Relaxed point defects in GdTaO4 (C2/c)

Each is one defect in a periodic cell, named by the atoms that it adds and removes. Nearby atoms may have rearranged, and its site needn't be the most stable one. Unless it was free, the lattice is the bulk crystal's, which may come from another functional.

One Ta vacancy (Gd12O48Ta11, net moment 1 μB), relaxed in r2SCAN:
71
Lattice="-6.5802 0 7.7603 3.9996 -5.5446 7.7509 1.4189 0 23.2621" pbc="T T T"
O -2.442 -0.324 5.039
O -0.897 -2.328 6.457
Gd 1.23 -1.478 6.832
Ta -2.277 -1.135 6.804
O 1.034 -3.306 8.308
O -2.09 -0.357 8.568
O -5.713 -0.417 8.897
O -4.18 -2.349 10.299
Gd -1.955 -1.463 10.715
Ta -5.525 -1.128 10.692
O 3.257 -5.188 10.86
O 0.165 -2.232 11.07
O -2.263 -3.217 12.271
O -5.322 -0.347 12.485
Ta 3.452 -4.408 12.622
Gd -0.09 -4.001 12.569
O -1.983 -0.316 12.853
O 2.076 -3.212 12.985
O -0.341 -2.33 14.206
O 3.571 -5.215 14.379
Gd 1.783 -1.456 14.535
Ta -1.663 -1.103 14.626
O -0.082 -5.192 14.697
O -3.168 -2.17 14.942
O 1.481 -3.252 16.14
O -1.268 -0.488 16.373
Ta 0.09 -4.456 16.479
Gd 3.544 -4.167 16.472
Gd -3.411 -4.097 16.484
O -5.486 -0.401 16.642
O -1.294 -3.282 16.83
O -3.711 -2.398 18.027
O 0.275 -5.217 18.26
Gd -1.599 -1.429 18.403
Ta -4.943 -1.031 18.352
O 3.547 -5.101 18.592
O 0.643 -2.325 18.732
O -1.754 -3.215 20.04
Gd 0.408 -4.032 20.297
O -5.05 -0.315 20.254
Ta 3.893 -4.434 20.354
O -1.416 -0.33 20.525
O 2.514 -3.183 20.688
O 0.123 -2.28 21.926
O 4.045 -5.157 22.163
Gd 2.241 -1.399 22.203
Ta -1.277 -1.112 22.3
O 0.623 -4.957 22.618
O -2.59 -2.372 22.727
O 0.681 -4.132 23.719
O 1.787 -3.428 23.754
O -1.001 -0.459 24.093
O -4.714 -0.328 24.402
O -3.118 -2.268 25.746
O 0.677 -5.419 26.214
Ta -4.557 -1.135 26.167
O 4.235 -5.207 26.348
Gd -1.047 -1.353 26.299
O 1.045 -2.311 26.447
O -1.325 -3.201 27.727
O -4.321 -0.35 27.913
Gd 0.801 -4.141 28.043
Ta 4.33 -4.397 28.102
O 2.94 -3.212 28.428
O 4.574 -5.152 29.863
O 0.924 -5.258 30.204
O -2.256 -2.31 30.442
Ta 1.039 -4.434 31.98
Gd -2.456 -4.154 32.027
O -0.32 -3.229 32.329
O 1.314 -5.148 33.743
